Relaxed point defects in ZrW2O8 (P213)

Each is one defect in a periodic cell, named by the atoms that it adds and removes. Nearby atoms may have rearranged, and its site needn't be the most stable one. Unless it was free, the lattice is the bulk crystal's, which may come from another functional.

Ir in place of one Zr atom (IrO64W16Zr7, charge -1), loosely relaxed in r2SCAN:
88
Lattice="9.2094 9.2094 0 9.2094 0 -9.2094 0 9.2094 -9.2094" pbc="T T T"
O 16.595 16.711 -18.108
O 14.143 15.548 -16.71
O 12.13 13.398 -16.636
Ir 11.538 11.538 -16.09
Zr 16.102 16.137 -16.128
O 8.789 7.497 -15.594
O 10.98 9.667 -15.643
O 15.466 18.088 -15.606
O 13.393 10.991 -15.494
W 10.066 8.457 -14.682
O 10.99 12.133 -14.234
O 15.641 15.573 -14.205
O 13.684 13.682 -13.943
O 9.059 9.445 -13.7
O 6.34 10.894 -13.472
O 15.542 10.91 -13.481
O 11.01 7.551 -13.391
W 14.675 14.674 -12.953
W 10.596 12.423 -12.525
O 8.862 12.044 -12.18
O 18.093 12.024 -12.163
O 10.899 4.947 -12.079
O 10.912 14.146 -12.084
O 13.423 15.64 -12.053
O 15.577 13.424 -11.989
O 6.827 6.832 -11.59
Zr 11.499 6.9 -11.506
O 11.595 11.408 -11.508
Zr 6.913 11.497 -11.522
Zr 16.142 11.502 -11.528
Zr 11.501 16.102 -11.49
O 12.085 8.805 -11.015
O 16.714 9.521 -11.033
O 7.55 9.552 -11.003
O 9.551 7.416 -10.874
O 2.821 8.791 -10.924
O 5.029 11.006 -10.867
O 14.221 11.073 -10.934
O 9.519 16.593 -10.918
W 7.834 7.834 -10.586
W 12.947 10.1 -10.076
W 3.735 10.064 -9.962
O 7.496 2.824 -9.63
O 12.046 6.241 -9.558
O 7.404 12.081 -9.615
O 12.02 15.47 -9.537
O 9.447 4.72 -9.36
O 9.362 13.934 -9.285
O 13.937 9.134 -9.055
O 4.714 9.055 -8.973
O 7.419 7.55 -8.868
O 2.778 10.983 -8.753
O 11.955 10.998 -8.844
W 8.456 3.738 -8.355
W 8.343 12.943 -8.32
W 12.422 5.897 -7.824
W 3.214 5.984 -7.813
O 4.948 6.34 -7.525
O 9.666 2.778 -7.439
O 7.547 5.026 -7.41
O 9.576 11.953 -7.422
O 12.085 13.482 -7.397
O 7.482 14.217 -7.348
O 7.011 2.392 -6.984
O 6.912 11.588 -7.009
Zr 6.9 6.914 -6.924
Zr 11.516 11.516 -6.905
O 11.406 6.915 -6.827
O 2.228 7.01 -6.811
O 10.998 9.577 -6.465
O 6.231 8.857 -6.371
O 8.803 7.406 -6.334
O 13.481 11.023 -6.336
W 5.983 1.394 -5.996
W 5.892 10.592 -5.995
W 10.1 8.346 -5.473
O 6.425 6.317 -5.018
O 11.026 12.085 -4.939
O 4.45 4.448 -4.76
O 9.135 9.367 -4.483
O 11.072 7.485 -4.2
W 5.443 5.442 -3.769
W 1.399 3.214 -3.228
O 4.193 6.424 -2.892
O 6.32 4.193 -2.786
O 6.797 6.803 -2.411
O 2.398 2.225 -2.202
W 7.804 7.805 -1.405

Ir in place of one Zr atom (IrO64W16Zr7, charge +1, atomic moments summing to 1.8 μB), loosely relaxed in r2SCAN:
88
Lattice="9.2094 9.2094 0 9.2094 0 -9.2094 0 9.2094 -9.2094" pbc="T T T"
O 16.611 16.718 -18.096
O 14.118 15.509 -16.713
O 12.07 13.343 -16.597
Ir 11.512 11.513 -16.117
Zr 16.087 16.125 -16.136
O 11.034 9.691 -15.718
O 13.342 11.032 -15.557
O 15.484 18.084 -15.605
O 8.793 7.47 -15.533
W 10.101 8.428 -14.718
O 11.034 12.074 -14.291
O 15.619 15.552 -14.229
O 13.664 13.663 -13.965
O 9.161 9.532 -13.8
O 6.366 10.888 -13.477
O 15.506 10.911 -13.508
O 10.968 7.541 -13.396
W 14.657 14.656 -12.972
W 10.608 12.405 -12.551
O 8.887 12.043 -12.206
O 10.89 4.94 -12.052
O 18.086 12.025 -12.145
O 10.915 14.117 -12.12
O 13.398 15.616 -12.075
O 15.554 13.4 -12.011
O 6.809 6.814 -11.606
Zr 11.497 6.895 -11.486
O 11.588 11.404 -11.529
Zr 6.935 11.497 -11.526
Zr 16.127 11.493 -11.541
Zr 11.493 16.087 -11.503
O 2.886 8.795 -10.951
O 12.071 8.791 -10.968
O 7.55 9.535 -11.047
O 16.72 9.533 -11.018
O 9.534 7.372 -10.872
O 5.024 10.97 -10.875
O 14.224 11.034 -10.92
O 9.532 16.609 -10.911
W 7.817 7.817 -10.603
W 3.7 10.102 -9.992
W 12.962 10.073 -10.027
O 7.472 2.883 -9.626
O 7.453 12.068 -9.629
O 12.043 6.217 -9.534
O 12.022 15.488 -9.542
O 9.534 4.619 -9.26
O 9.415 13.941 -9.31
O 13.942 9.109 -9.002
O 7.375 7.551 -8.885
O 4.615 9.162 -8.885
O 11.977 11.014 -8.826
O 2.698 11.037 -8.728
W 8.43 3.701 -8.319
W 8.391 12.96 -8.346
W 12.405 5.871 -7.812
W 3.206 6.024 -7.813
O 4.941 6.368 -7.533
O 9.685 2.695 -7.384
O 7.543 5.022 -7.449
O 9.595 11.978 -7.405
O 12.058 13.537 -7.363
O 7.496 14.222 -7.388
O 7.099 2.374 -6.973
O 6.896 11.583 -7.012
Zr 6.896 6.934 -6.924
Zr 11.542 11.542 -6.879
O 11.407 6.896 -6.831
O 2.237 7.103 -6.832
O 6.211 8.882 -6.374
O 11.014 9.595 -6.442
O 13.535 11.057 -6.363
O 8.791 7.453 -6.348
W 6.021 1.395 -6.003
W 5.87 10.605 -6.012
W 10.074 8.393 -5.457
O 6.43 6.309 -5.03
O 11.058 12.057 -4.883
O 4.456 4.452 -4.755
O 9.111 9.418 -4.476
O 11.032 7.497 -4.196
W 5.446 5.444 -3.765
W 1.397 3.205 -3.187
O 4.179 6.427 -2.902
O 6.312 4.181 -2.78
O 6.804 6.81 -2.403
O 2.374 2.234 -2.106
W 7.812 7.812 -1.398

Ir in place of one Zr atom (IrO64W16Zr7, charge +3, atomic moments summing to 1.8 μB), loosely relaxed in r2SCAN:
88
Lattice="9.2094 9.2094 0 9.2094 0 -9.2094 0 9.2094 -9.2094" pbc="T T T"
O 16.622 16.727 -18.093
O 14.079 15.494 -16.697
O 11.995 13.343 -16.511
Zr 16.05 16.111 -16.155
Ir 11.491 11.5 -16.126
O 11.156 9.683 -15.761
O 13.316 11.12 -15.606
O 15.501 18.093 -15.609
O 8.767 7.455 -15.468
W 10.139 8.366 -14.759
O 11.106 12.008 -14.307
O 15.591 15.548 -14.25
O 9.31 9.65 -13.957
O 13.648 13.65 -13.98
O 15.483 10.927 -13.553
O 6.412 10.885 -13.5
O 10.891 7.517 -13.367
W 14.646 14.644 -12.988
W 10.637 12.365 -12.555
O 8.917 12.03 -12.241
O 18.08 12.026 -12.129
O 10.935 14.074 -12.141
O 13.38 15.587 -12.082
O 10.878 4.919 -12.01
O 15.547 13.377 -12.045
O 6.798 6.8 -11.618
Zr 16.099 11.472 -11.583
O 11.593 11.378 -11.507
Zr 6.988 11.496 -11.539
Zr 11.477 16.033 -11.521
Zr 11.494 6.889 -11.448
O 7.584 9.52 -11.108
O 2.99 8.763 -10.988
O 16.727 9.541 -11.012
O 12.061 8.771 -10.915
O 5.047 10.875 -10.941
O 14.226 10.994 -10.922
O 9.548 16.625 -10.903
O 9.517 7.311 -10.829
W 7.804 7.805 -10.615
W 3.642 10.166 -10.103
W 12.976 10.052 -9.988
O 7.419 2.952 -9.652
O 7.498 12.056 -9.65
O 12.016 6.188 -9.503
O 12.019 15.508 -9.539
O 9.447 13.953 -9.329
O 9.662 4.387 -9.124
O 13.96 9.095 -8.963
O 7.305 7.594 -8.901
O 4.422 9.381 -8.752
O 12.008 11.023 -8.795
O 2.686 11.127 -8.696
W 8.424 12.975 -8.366
W 8.346 3.638 -8.286
W 12.365 5.874 -7.781
W 3.193 6.053 -7.81
O 7.532 5.058 -7.56
O 4.919 6.417 -7.533
O 9.622 12.016 -7.392
O 7.498 14.231 -7.426
O 9.703 2.598 -7.322
O 12.065 13.572 -7.346
O 7.18 2.378 -6.986
O 6.91 11.585 -7.036
Zr 6.885 6.977 -6.925
Zr 11.558 11.559 -6.858
O 11.386 6.931 -6.822
O 2.211 7.153 -6.836
O 8.77 7.498 -6.354
O 6.18 8.911 -6.396
O 11.023 9.627 -6.399
O 13.582 11.077 -6.361
W 5.859 10.631 -6.053
W 6.06 1.401 -6.017
W 10.057 8.422 -5.441
O 6.429 6.282 -5.055
O 4.453 4.446 -4.752
O 11.071 12.057 -4.827
O 9.095 9.445 -4.459
O 10.999 7.501 -4.18
W 5.443 5.439 -3.767
W 1.388 3.195 -3.144
O 4.161 6.421 -2.914
O 6.293 4.156 -2.78
O 6.815 6.808 -2.406
O 2.35 2.216 -2.01
W 7.818 7.815 -1.4

Ir in place of one Zr atom (IrO64W16Zr7, atomic moments summing to 0.9 μB), loosely relaxed in r2SCAN:
88
Lattice="9.2094 9.2094 0 9.2094 0 -9.2094 0 9.2094 -9.2094" pbc="T T T"
O 16.597 16.706 -18.111
O 14.127 15.546 -16.71
O 12.105 13.39 -16.628
Ir 11.519 11.528 -16.106
Zr 16.093 16.131 -16.135
O 11.008 9.648 -15.691
O 8.788 7.486 -15.578
O 15.478 18.087 -15.604
O 13.349 11.01 -15.514
W 10.07 8.452 -14.701
O 11.017 12.095 -14.271
O 15.631 15.556 -14.218
O 13.676 13.664 -13.948
O 9.084 9.484 -13.746
O 6.346 10.89 -13.47
O 15.52 10.908 -13.498
O 10.99 7.563 -13.39
W 14.668 14.661 -12.963
W 10.602 12.408 -12.544
O 8.876 12.044 -12.199
O 10.895 4.941 -12.071
O 18.088 12.022 -12.147
O 10.915 14.123 -12.099
O 13.413 15.624 -12.063
O 15.571 13.408 -12
O 6.82 6.82 -11.598
Zr 11.498 6.898 -11.507
O 11.591 11.398 -11.53
Zr 6.921 11.491 -11.523
Zr 16.133 11.495 -11.528
Zr 11.499 16.086 -11.494
O 12.091 8.794 -10.986
O 7.553 9.541 -11.022
O 16.716 9.523 -11.03
O 9.544 7.391 -10.867
O 2.859 8.794 -10.937
O 5.022 10.978 -10.872
O 14.22 11.054 -10.929
O 9.53 16.599 -10.914
W 7.827 7.822 -10.594
W 3.714 10.082 -9.972
W 12.959 10.085 -10.045
O 7.475 2.842 -9.62
O 12.038 6.238 -9.55
O 7.43 12.073 -9.625
O 12.019 15.48 -9.538
O 9.481 4.653 -9.335
O 9.396 13.931 -9.291
O 13.948 9.133 -9.015
O 7.393 7.549 -8.876
O 4.664 9.112 -8.922
O 11.954 11.001 -8.839
O 2.745 11.013 -8.722
W 8.447 3.712 -8.34
W 8.367 12.948 -8.331
W 12.409 5.896 -7.821
W 3.209 5.987 -7.812
O 4.943 6.347 -7.524
O 9.676 2.709 -7.425
O 7.556 5.021 -7.438
O 9.578 11.96 -7.404
O 12.078 13.488 -7.39
O 7.483 14.214 -7.371
O 7.052 2.388 -6.97
O 6.89 11.576 -7.015
Zr 6.892 6.923 -6.923
Zr 11.524 11.518 -6.89
O 11.396 6.915 -6.83
O 2.225 7.016 -6.809
O 11.004 9.578 -6.456
O 6.213 8.868 -6.371
O 13.505 11.033 -6.351
O 8.789 7.424 -6.334
W 6 1.393 -5.997
W 5.869 10.596 -6.001
W 10.089 8.358 -5.466
O 6.426 6.299 -5.029
O 11.042 12.057 -4.903
O 4.451 4.438 -4.754
O 9.131 9.385 -4.478
O 11.052 7.481 -4.194
W 5.444 5.434 -3.767
W 1.398 3.205 -3.201
O 4.189 6.42 -2.899
O 6.316 4.181 -2.779
O 6.808 6.801 -2.417
O 2.381 2.23 -2.135
W 7.81 7.804 -1.408

Ir in place of one Zr atom (IrO64W16Zr7, charge +2, atomic moments summing to 2.7 μB), loosely relaxed in r2SCAN:
88
Lattice="9.2094 9.2094 0 9.2094 0 -9.2094 0 9.2094 -9.2094" pbc="T T T"
O 16.62 16.728 -18.087
O 14.097 15.497 -16.702
O 12.046 13.322 -16.556
Ir 11.495 11.497 -16.132
Zr 16.067 16.115 -16.144
O 11.085 9.694 -15.754
O 13.323 11.077 -15.59
O 15.497 18.084 -15.604
O 8.784 7.449 -15.494
W 10.122 8.388 -14.741
O 11.077 12.048 -14.305
O 15.609 15.545 -14.239
O 13.66 13.654 -13.972
O 9.238 9.584 -13.878
O 6.39 10.887 -13.489
O 15.495 10.924 -13.531
O 10.932 7.521 -13.385
W 14.651 14.649 -12.979
W 10.622 12.387 -12.556
O 8.902 12.035 -12.224
O 18.086 12.023 -12.132
O 10.927 14.096 -12.129
O 13.389 15.606 -12.085
O 10.888 4.928 -12.027
O 15.548 13.39 -12.02
O 6.802 6.807 -11.612
Zr 16.117 11.485 -11.563
Zr 11.495 6.888 -11.464
O 11.59 11.393 -11.522
Zr 6.954 11.496 -11.531
Zr 11.486 16.068 -11.513
O 7.566 9.527 -11.076
O 2.924 8.785 -10.97
O 16.728 9.54 -11.01
O 9.525 7.342 -10.854
O 12.063 8.779 -10.941
O 5.034 10.934 -10.889
O 14.229 11.008 -10.922
O 9.539 16.617 -10.905
W 7.81 7.811 -10.609
W 3.677 10.12 -10.027
W 12.969 10.062 -10.01
O 7.45 2.922 -9.634
O 7.48 12.062 -9.64
O 12.035 6.197 -9.516
O 12.023 15.5 -9.542
O 9.437 13.948 -9.321
O 9.581 4.542 -9.184
O 13.947 9.099 -8.983
O 7.344 7.568 -8.891
O 4.538 9.231 -8.833
O 11.996 11.022 -8.812
O 2.656 11.081 -8.729
W 8.412 12.969 -8.359
W 8.388 3.678 -8.297
W 12.387 5.863 -7.797
W 3.199 6.045 -7.813
O 7.518 5.032 -7.488
O 4.93 6.392 -7.532
O 9.611 11.996 -7.4
O 12.057 13.562 -7.355
O 7.497 14.227 -7.412
O 9.692 2.666 -7.329
O 7.14 2.367 -6.985
O 6.903 11.586 -7.021
Zr 6.889 6.955 -6.924
Zr 11.552 11.552 -6.869
O 11.397 6.9 -6.828
O 2.226 7.142 -6.838
O 8.779 7.479 -6.355
O 6.193 8.901 -6.382
O 11.02 9.609 -6.425
O 13.56 11.064 -6.364
W 6.043 1.395 -6.011
W 5.862 10.621 -6.032
W 10.062 8.412 -5.45
O 6.429 6.306 -5.038
O 11.064 12.059 -4.862
O 4.456 4.456 -4.755
O 9.1 9.439 -4.472
O 11.008 7.497 -4.192
W 5.445 5.445 -3.765
W 1.397 3.198 -3.169
O 4.17 6.427 -2.905
O 6.305 4.172 -2.781
O 6.808 6.813 -2.397
O 2.372 2.222 -2.076
W 7.816 7.816 -1.393
